Relaxed surfaces of SmAc3Be4O10 (P1)

Miller indices refer to the conventional cell with roughly a = 5.3 Å, b = 5.3 Å, c = 7.6 Å, alpha = 88.5°, beta = 88.0°, gamma = 89.2°. A slab's termination, or an adsorbate's site, needn't be the most stable one. Unless it was free, the lattice is the bulk crystal's, which may come from another functional.

A (001) slab (12 Ac, 16 Be, 40 O and 4 Sm atoms), relaxed in r2SCAN with the first 32 atoms held:
72
Lattice="7.4709 0 0 -0.0718 7.5821 0 0 0 30.9088" pbc="T T F"
O 4.734 0.22 12.916
O 0.963 4.012 12.916
O 3.552 3.195 13.344
Be 5.195 3.56 13.305
O 7.251 6.987 13.344
Be 1.423 7.351 13.305
O 1.652 1.4 13.672
Be 1.97 3.05 13.735
O 5.352 5.191 13.672
Be 5.669 6.841 13.735
O 6.063 2.589 14.224
O 2.292 6.38 14.224
Ac 3.878 1.276 15.051
Ac 0.106 5.067 15.051
O 1.869 3.286 15.454
O 5.569 7.077 15.454
Ac 0.131 1.459 15.874
Ac 3.831 5.25 15.874
O 6.369 3.719 16.849
O 2.597 7.51 16.849
Be 2.071 3.355 17.161
Be 5.771 7.146 17.161
O 3.691 3.127 17.37
O 7.391 6.918 17.37
O 5.46 1.179 17.495
O 1.689 4.97 17.495
Be 5.277 2.887 17.663
Be 1.505 6.678 17.663
O 1.302 2.235 17.967
O 5.002 6.026 17.967
Sm 3.365 1.104 18.788
Sm 7.065 4.895 18.788
O 1.921 3.643 8.061
Ac 0.372 1.926 8.426
Ac 3.353 5.627 8.358
O 2.146 0.024 8.815
O 6.389 3.759 9.251
Be 2.115 3.665 9.685
O 5.289 1.416 10.014
O 3.665 3.607 10.023
Be 5.666 7.527 10.017
Be 5.208 3.115 10.058
O 1.668 5.299 10.095
Be 1.336 7.011 10.094
O 7.198 7.307 10.07
O 4.801 6.288 10.165
O 1.335 2.515 10.451
Sm 7.04 5.059 11.048
Sm 3.376 1.587 11.4
O 1.842 7.406 11.635
O 5.533 3.436 11.714
Ac 7.114 1.585 12.128
Ac 3.327 5.418 12.088
O 5.52 3.111 19.247
O 1.84 6.976 19.246
Ac 7.094 1.303 19.713
Ac 3.364 5.122 19.726
O 4.697 7.503 20.425
O 1.002 3.701 20.521
O 7.302 6.613 20.688
Be 2.048 2.635 20.94
O 3.559 2.903 20.946
Be 5.19 3.291 20.879
O 5.552 4.89 20.936
Be 1.436 7.108 20.864
O 1.784 1.137 21.107
Be 5.733 6.484 21.203
O 5.983 2.369 21.866
O 2.158 6.16 21.883
Ac 0.063 4.922 22.43
Ac 4.179 0.788 22.49
O 5.74 6.708 22.797

A (001) slab (6 Ac, 8 Be, 20 O and 2 Sm atoms), relaxed in r2SCAN with the first 13 atoms held:
36
Lattice="5.2971 0 0 0.0792 5.3469 0 0 0 30.5966" pbc="T T F"
O 4.507 2.531 12.517
Ac 1.676 1.884 13.345
O 1.719 4.39 13.748
Ac 4.241 4.422 14.167
O 3.484 1.96 15.142
Be 1.529 4.486 15.454
O 0.481 0.458 15.663
O 0.64 3.084 15.788
Be 4.842 1.76 15.957
O 2.867 4.718 16.261
Sm 2.157 1.637 17.082
O 4.464 1.732 17.553
Ac 4.725 4.192 17.905
O 0.287 0.097 8.339
Be 1.298 4.197 8.25
O 0.645 2.745 8.388
Be 5.021 1.481 8.516
O 2.657 4.585 8.796
Sm 1.913 1.254 9.796
O 4.17 1.556 9.869
Ac 4.437 3.998 10.222
O 1.857 3.219 11.262
O 0.521 0.325 11.596
Be 4.415 1.246 11.598
O 3.107 0.251 11.883
Be 1.808 4.596 12.054
O 2.204 3.419 18.759
O 0.962 0.562 19.026
Be 4.794 1.425 19.15
Be 2.109 4.798 19.606
O 3.59 0.344 19.663
O 4.872 2.773 20.014
Ac 2.072 2.06 20.875
O 1.876 4.585 21.25
Ac 4.525 4.43 21.809
O 3.81 2.41 22.525

A (-111) slab (12 Ac, 16 Be, 40 O and 4 Sm atoms), relaxed in r2SCAN with the first 26 atoms held:
72
Lattice="7.5825 0 0 -3.5006 8.4469 0 0 0 29.114" pbc="T T F"
Sm 5.788 3.085 12.33
Be 4.155 5.958 12.482
O 3.768 1.663 12.656
O -1.781 6.051 12.808
Be -0.151 5.799 13.126
Ac 1.647 0.253 13.182
O -0.092 4.205 13.515
Ac 2.12 7.96 13.542
O 3.184 5.672 13.74
O -0.626 1.667 13.83
Be 3.525 2.199 14.197
O 1.906 2.662 14.376
Be 0.196 2.887 14.45
O 4.637 3.269 14.533
O 0.197 6.571 14.581
O 3.592 0.764 15.141
Ac -1.999 5.493 15.302
O -2.999 7.908 15.287
Sm 1.961 4.757 15.671
Be 0.328 7.629 15.822
O -0.059 3.334 15.997
O 1.975 7.722 16.149
Ac 5.403 1.924 16.523
Be 3.605 7.47 16.467
Ac 1.794 1.184 16.883
O 3.664 5.876 16.855
O 0.661 3.055 8.003
O 0.298 5.847 8.497
Be 0.986 4.465 8.575
Ac 6.021 2.654 8.721
O 4.768 4.63 8.718
Sm 1.84 1.518 9.202
O 0.009 0.109 9.263
O 2.187 4.519 9.568
Be 3.726 4.167 9.8
Ac 1.973 7.023 9.769
O 3.782 2.538 10.074
Ac -1.544 6.17 10.079
O -0.13 8.442 10.205
O -0.704 3.884 10.539
Be 7.324 0.505 10.829
O 5.766 1.046 10.994
Be 4.12 1.23 10.966
O 0.914 1.575 11.229
O 4.075 4.842 11.323
O 3.89 7.54 11.788
O 0.839 6.269 11.943
Ac 1.846 3.889 11.961
O -0.557 7.44 17.149
O 3.209 3.296 17.363
Be -0.274 3.958 17.528
O 5.698 4.454 17.692
Be 4.052 4.582 17.847
O 0.911 4.998 17.836
O 4.011 8.224 17.804
O -0.22 2.672 18.461
Ac 1.928 7.174 18.588
O 4.506 1.094 19.039
Sm -1.811 6.58 18.967
O 3.916 5.003 19.515
O 1.887 0.809 19.593
Be 3.331 0.39 19.752
Ac 1.621 3.464 19.788
Ac 5.771 2.903 20.236
O -0.005 7.401 20.277
Be 0.564 0.48 20.469
O -0.515 4.9 20.541
O 4.185 7.395 20.529
Be 3.433 6.056 20.634
Be 0.439 6.05 20.884
O 1.96 5.771 20.984
O -0.001 1.762 21.078

A (110) slab (9 Ac, 12 Be, 30 O and 3 Sm atoms), relaxed in r2SCAN with the first 23 atoms held:
54
Lattice="7.4709 0 0 -0.0406 7.5614 0 0 0 26.8503" pbc="T T F"
O 4.847 3.428 11.253
O 2.782 7.37 11.375
Be 5.995 0.136 11.726
Be 1.608 3.836 11.688
O 1.974 2.24 11.812
O 0.144 0.354 11.944
O 5.753 5.995 11.868
O 7.436 3.891 12.05
Be 1.73 0.658 12.171
Be 5.853 4.288 12.179
O 2.476 4.796 12.618
O 5.227 0.99 12.81
Ac 3.553 2.674 13.7
Ac 4.015 6.493 13.676
O 5.536 4.296 13.829
O 1.913 0.563 13.886
Sm 7.289 1.859 13.904
Ac 0.29 5.679 13.894
O 1.147 3.591 15.041
O 6.553 7.533 15.163
Be 2.296 0.299 15.513
Be 5.379 3.999 15.475
O 5.746 2.404 15.6
O 5.625 2.115 8.16
Be 5.154 3.583 8.182
O 1.954 5.885 8.183
Be 2.319 7.401 8.211
O 3.624 3.732 8.324
O 3.835 0.15 8.362
Be 5.196 0.729 8.547
Be 2.3 4.431 8.496
O 6.123 4.632 8.861
O 1.387 0.813 8.955
O 5.731 0.31 10.018
Ac 7.19 2.426 9.991
O 1.746 4.04 9.968
Ac 0.284 6.218 9.951
Sm 3.371 1.892 10.054
Ac 4.076 5.655 10.111
O 3.895 0.558 15.666
O 3.748 4.237 15.72
O 1.96 6.2 15.672
Be 5.515 0.752 15.988
Be 2.132 4.443 15.994
O 6.276 4.916 16.476
O 1.482 1.174 16.603
Ac 7.2 2.915 17.505
Ac 0.458 6.746 17.529
O 5.717 0.539 17.614
O 1.796 4.378 17.608
Sm 3.614 1.591 17.799
Ac 4.087 5.452 17.896
O 4.916 3.328 18.6
O 2.679 7.321 18.694

A (1-11) slab (12 Ac, 16 Be, 40 O and 4 Sm atoms), relaxed in r2SCAN with the first 26 atoms held:
72
Lattice="7.5825 0 0 -3.4299 8.4081 0 0 0 28.9594" pbc="T T F"
Be 0.095 5.926 12.13
O 4.024 1.506 12.481
O -1.524 6.065 12.606
Be 4.349 6.143 12.83
Ac 5.946 3.175 12.954
O 1.207 6.308 13.184
Ac 1.973 3.91 13.323
O 4.06 7.685 13.309
O 0.828 1.757 13.972
Be 4.155 1.162 14.076
O 4.094 5.184 14.124
Be -0.151 0.554 14.341
O 5.801 0.96 14.347
O -0.246 8.396 14.612
O -0.3 4.254 14.84
O 3.917 2.664 14.918
Sm -1.469 6.307 15.057
Ac 2.154 7.047 15.418
Be 3.85 4.286 15.486
O -3.232 8.274 15.837
O 2.232 4.425 15.962
Be 0.522 4.503 16.186
Ac 2.12 1.535 16.31
O 4.963 4.668 16.54
Ac 5.728 2.27 16.679
O 0.234 6.045 16.665
O 3.521 2.672 7.986
O -0.109 7.356 8.266
Sm 2.285 0.883 8.397
O 4.207 6.003 8.437
Ac 5.752 1.913 8.903
O 0.147 3.371 9.119
Be 3.858 7.304 9.159
Ac 2.605 4.527 9.381
O 2.409 7.786 9.388
Be 0.791 7.689 9.511
Ac -1.353 5.583 9.61
O -2.534 8.094 9.747
O 3.821 0.828 10.03
O 4.666 3.353 10.536
Be 0.416 2.908 10.694
O 0.362 6.841 10.828
O 2.068 2.56 10.932
Be 3.688 2.145 11.002
O -0.592 1.695 11.198
O 3.482 5.878 11.491
O 0.185 4.302 11.61
Sm 2.309 7.882 11.787
Ac 1.815 0.25 12.055
O 4.608 0.092 17.345
Be -3.014 7.625 17.251
O 0.348 3.388 17.35
O -1.5 7.714 17.638
Be 0.147 7.346 17.705
O 3.5 6.739 17.88
O 3.355 2.564 18.259
Sm 2.426 4.572 18.317
Ac -1.694 5.347 18.815
Be -0.03 2.928 18.945
O 5.919 2.855 19.038
O 0.415 1.398 19.062
O 0.288 6.929 19.369
Be 4.384 2.778 19.641
Ac 5.971 0.002 19.697
O 0.553 4.323 19.752
O 4.001 4.368 20.068
Ac 2.202 0.44 20.18
Be 0.94 5.747 20.227
O 4.244 1.482 20.571
O -2.785 6.896 20.611
Be 3.732 5.755 20.751
O 2.257 6.171 20.811

A (011) slab (9 Ac, 12 Be, 30 O and 3 Sm atoms), relaxed in r2SCAN with the first 18 atoms held:
54
Lattice="5.2971 0 0 -0.1827 9.1417 0 0 0 28.1071" pbc="T T F"
O 3.119 7.311 12.318
Be 4.477 6.525 12.611
Be 1.635 2.243 12.768
Sm 1.791 5.526 13.143
O 0.426 3.147 13.4
O 1.536 0.689 13.541
O 3.038 2.816 13.497
O 4.098 5.19 13.487
O 0.275 7.41 13.611
Ac 4.058 0.361 13.804
Be 4.315 3.698 14.139
Be 1.163 8.475 14.581
O 2.502 7.939 15.227
O 1.729 5.147 15.575
Ac 1.572 2.622 15.661
O 4.403 3.67 15.73
Ac 4.36 6.284 15.719
O 0.195 9.045 15.789
O 3.07 4.358 7.966
Be 4.281 3.645 8.439
Be 1.505 8.413 8.651
O 0.64 0.376 8.876
O 2.977 8.805 8.949
O 4.067 2.216 8.977
Sm 1.739 2.6 8.963
O 1.2 6.933 9.139
O 0.183 4.353 9.197
Ac 3.734 6.417 9.199
Be 4.373 0.669 9.454
Be 1.055 5.53 10.113
O 2.407 4.926 10.719
O 4.42 0.67 11.172
O 1.708 2.169 11.168
Ac 4.293 3.252 11.349
O 0.088 6.031 11.337
Ac 1.286 8.714 11.303
O 3.425 1.159 16.473
Be 4.756 0.438 16.987
Be 1.666 5.25 17.218
Sm 1.932 8.693 17.554
O 0.525 1.338 17.884
O 0.308 5.993 17.871
O 2.907 6.064 17.903
O 1.683 3.742 17.982
O 4.21 8.297 18.004
Ac 4.228 3.426 18.246
Be 4.245 6.739 18.591
Be 1.485 2.307 18.988
O 2.904 1.635 19.243
O 1.474 8.215 19.82
Ac 4.738 0.301 20.134
O 0.387 2.603 20.106
Ac 1.501 5.97 20.052
O 4.303 6.524 20.161

A (101) slab (9 Ac, 12 Be, 30 O and 3 Sm atoms), relaxed in r2SCAN with the first 18 atoms held:
54
Lattice="5.3475 0 0 0.1243 9.08 0 0 0 28.4314" pbc="T T F"
O 1.809 4.101 12.331
Sm 1.466 6.448 12.307
Ac 4.282 2.89 12.389
O 4.557 5.396 12.404
O 0.318 8.952 12.355
O 3.261 7.897 13.166
Be 4.653 8.598 13.591
Be 1.629 4.023 13.915
Ac 1.784 0.669 14.237
O 4.29 1.002 14.465
O 0.34 3.249 14.547
O 1.595 5.561 14.486
O 2.969 3.287 14.716
O 0.251 7.775 14.712
Ac 4.059 5.73 14.869
Be 4.384 2.527 15.253
Be 1.297 6.769 15.557
O 2.598 7.496 16.125
Ac 4.542 6.024 7.926
O 0.115 2.838 7.971
O 4.715 8.296 8.024
O 1.721 6.14 8.069
Sm 0.997 0.792 8.164
O 2.945 1.903 8.833
Be 4.344 2.622 9.08
Be 1.612 6.862 9.501
Ac 1.657 3.797 9.813
O 4.201 4.027 9.998
O 1.561 8.498 9.957
O 0.209 6.285 10.186
O 0.095 1.619 10.252
O 2.898 6.283 10.398
Ac 3.965 8.673 10.501
Be 4.273 5.511 10.865
Be 1.109 0.622 11.162
O 2.403 1.32 11.744
Sm 1.509 3.426 16.737
O 0.363 6.131 16.742
O 1.87 1.14 16.793
O 4.61 2.443 16.821
Ac 4.513 8.993 16.753
O 3.331 4.914 17.483
Be 4.728 5.662 17.967
Be 1.745 0.932 18.495
O 0.397 4.66 18.799
Ac 2.02 6.715 18.754
O 4.475 7.019 18.894
O 0.487 0.043 18.969
O 1.622 2.506 19.003
O 3.209 0.293 19.072
Ac 4.112 2.866 19.238
Be 4.606 8.49 19.337
Be 1.525 3.948 19.575
O 2.667 4.615 20.221

A (112) slab (12 Ac, 16 Be, 40 O and 4 Sm atoms), relaxed in r2SCAN with the first 28 atoms held:
72
Lattice="7.4709 0 0 -0.1124 10.4745 0 0 0 26.6109" pbc="T T F"
Be 5.267 5.198 11.556
Be 5.842 10.463 11.641
Sm 3.477 2.229 11.657
Ac 0.178 7.502 11.679
O 3.624 4.974 11.846
O -0.009 10.456 11.95
Ac 7.212 2.94 12.106
Ac 3.903 8.221 12.117
Be 2.041 5.155 12.222
Be 1.689 0.027 12.326
O 6.135 5.188 12.893
O 5.074 10.269 13.007
O 1.934 1.38 13.222
O 1.941 6.559 13.243
O 1.724 3.967 13.368
O 1.76 9.197 13.442
O 4.806 2.604 13.695
O 6.441 7.864 13.896
Be 1.567 2.572 14.29
Ac 3.949 4.876 14.413
Be 2.143 7.837 14.375
Sm 7.136 10.078 14.391
O 7.395 2.348 14.58
O 3.763 7.83 14.684
Ac 3.512 0.314 14.84
Ac 0.203 5.595 14.851
Be 5.813 2.529 14.956
Be 5.348 7.875 15.06
O 1.928 4.222 8.24
O 1.379 9.469 8.21
O 4.624 7.748 8.41
O 6.471 2.624 8.469
Be 1.142 8.127 8.914
Ac 3.621 9.883 8.94
Sm 7.412 4.722 9.049
O 7.327 7.275 9.043
Be 2.343 2.999 9.07
O 3.759 2.485 9.246
Ac 0.059 0.626 9.295
Ac 3.492 5.753 9.313
Be 5.791 7.729 9.449
Be 5.312 2.684 9.53
O 2.275 7.797 9.994
O 1.377 2.464 10.176
O 5.599 4.061 10.417
O 5.692 9.23 10.386
O 5.402 6.647 10.724
O 5.567 1.378 10.755
O 1.049 5.213 10.969
O 2.674 10.446 11.124
O 2.48 2.6 15.584
O 1.295 7.705 15.683
O 5.612 3.904 15.979
O 5.617 6.599 16.047
O 5.69 9.217 15.96
O 5.418 1.326 16.068
O 1.13 10.462 16.459
O 2.455 5.263 16.58
Be 5.874 5.384 17.132
Be 5.201 10.403 17.069
Sm 3.533 7.291 17.183
Ac 0.107 2.042 17.29
O 3.61 9.954 17.309
O -0.039 5.196 17.42
Be 2.435 0.285 17.554
Ac 3.743 3.297 17.602
Be 1.356 5.74 17.639
Ac -0.05 8.453 17.625
O 6.413 0.105 18.18
O 4.716 5.475 18.162
O 2.214 1.559 18.366
O 1.729 6.998 18.444

A (11-2) slab (12 Ac, 16 Be, 40 O and 4 Sm atoms), relaxed in r2SCAN with the first 32 atoms held:
72
Lattice="7.4709 0 0 0.0312 10.9368 0 0 0 26.3128" pbc="T T F"
Ac 0.284 2.941 11.536
Ac 3.553 8.399 11.58
O 6.216 0.984 11.948
O 2.822 4.721 11.888
Be 5.995 5.2 11.914
O 0.144 5.509 11.92
Be 1.73 5.885 11.874
O 1.147 9.989 11.911
Be 5.379 10.584 11.942
Be 2.123 0.313 11.983
O 5.227 6.567 12.105
O 3.736 10.874 12.166
Ac 4.03 2.505 12.257
Sm 7.289 7.952 12.292
O 5.746 9.519 13.137
O 1.805 1.463 13.168
O 5.794 4.071 13.195
O 1.913 7.004 13.176
Ac 7.293 0.204 14.199
Ac 4.056 5.682 14.155
O 4.887 1.793 14.53
O 6.594 7.462 14.507
Be 2.296 7.941 14.532
O 3.916 8.251 14.539
Be 5.501 8.626 14.492
Be 1.648 2.388 14.561
Be 5.894 3.055 14.602
O 2.517 3.725 14.567
O 1.527 9.308 14.723
O 7.476 2.679 14.784
Ac 0.331 5.246 14.875
Sm 3.59 10.693 14.91
O 5.342 4.17 8.04
O 5.819 9.42 8.019
Be 5.234 2.772 8.677
Ac 4.175 10.819 8.72
O 6.099 1.494 8.794
Ac 7.067 5.423 8.892
Be 5.901 8.199 8.968
O 5.034 6.921 9.153
O 3.803 2.538 9.327
O 2.346 9.184 9.287
O 1.444 3.755 9.396
Be 2.319 2.51 9.55
Be 1.494 7.941 9.574
O 7.419 7.948 9.556
Ac 0.118 10.597 9.582
Sm 3.737 5.096 9.658
O 2.053 6.736 10.387
O 1.883 1.309 10.474
O 5.454 9.718 10.581
O 5.7 4.271 10.656
O 1.997 1.308 15.711
O 2.098 6.863 15.714
O 5.658 4.201 15.921
O 5.578 9.837 15.917
Ac 0.402 8.341 16.829
Be 6.07 0.055 16.928
Be 5.269 5.369 16.946
Ac 3.553 2.819 16.956
O 0.171 10.897 16.996
O 6.029 6.658 17.121
O 2.782 10.055 17.091
Be 1.744 0.333 17.231
O 1.216 4.452 17.164
Sm 0.087 2.456 17.292
O 5.493 1.366 17.423
O 3.774 5.325 17.351
Be 2.164 5.654 17.542
Ac 3.896 7.976 17.489
O 1.843 1.584 18.225
O 1.92 7.018 18.287

A (10-1) slab (9 Ac, 12 Be, 30 O and 3 Sm atoms), relaxed in r2SCAN with the first 20 atoms held:
54
Lattice="5.3475 0 0 0.2812 9.3772 0 0 0 28.4277" pbc="T T F"
O 3.137 6.561 11.994
Ac 4.079 0.983 12.167
O 0.138 3.134 12.567
O 2.766 3.305 12.589
O 5.474 7.972 12.636
Sm 1.342 5.258 13.062
O 2.473 9.205 13.381
Be 4.181 3.55 13.486
Be 1.173 8.423 13.87
O 4.433 4.991 14.084
O 1.471 7.004 14.64
Ac 3.935 7.421 14.612
O 4.088 2.289 14.651
Ac 1.581 1.961 14.885
O 5.62 9.297 14.992
O 1.685 4.479 15.276
Be 4.326 0.961 15.747
Be 1.504 5.942 15.89
O 2.934 0.322 16.261
Ac 4.158 4.12 16.434
O 5.021 0.225 8.011
Ac 4.176 7.41 8.002
O 2.444 0.134 8.534
O 5.201 5.332 8.492
Be 3.821 0.755 8.812
Sm 1.021 1.824 8.9
O 2.361 6.201 9.116
Be 1.048 5.356 9.542
O 4.09 2.008 9.695
O 1.383 3.803 10.19
Ac 3.845 4.439 10.364
O 4.382 8.276 10.352
Ac 1.813 8.14 10.678
O 0.326 6.026 11.008
O 1.332 1.306 11.063
Be 4.583 7.15 11.516
Be 1.371 2.831 11.568
O 0.209 6.351 16.846
O 5.217 1.674 16.864
O 2.84 6.444 16.861
Sm 1.472 8.411 17.061
O 2.244 2.805 17.534
Be 4.448 6.801 18.045
Be 0.824 2.168 18.071
O 4.798 8.298 18.545
O 5.322 3.277 18.848
O 0.985 0.751 19.006
Ac 3.487 1.313 18.992
O 4.283 5.583 19.049
Ac 1.72 5.247 19.123
O 1.798 7.618 19.341
Be 0.749 8.676 19.38
Be 4.288 4.124 19.587
O 3.083 3.508 20.216
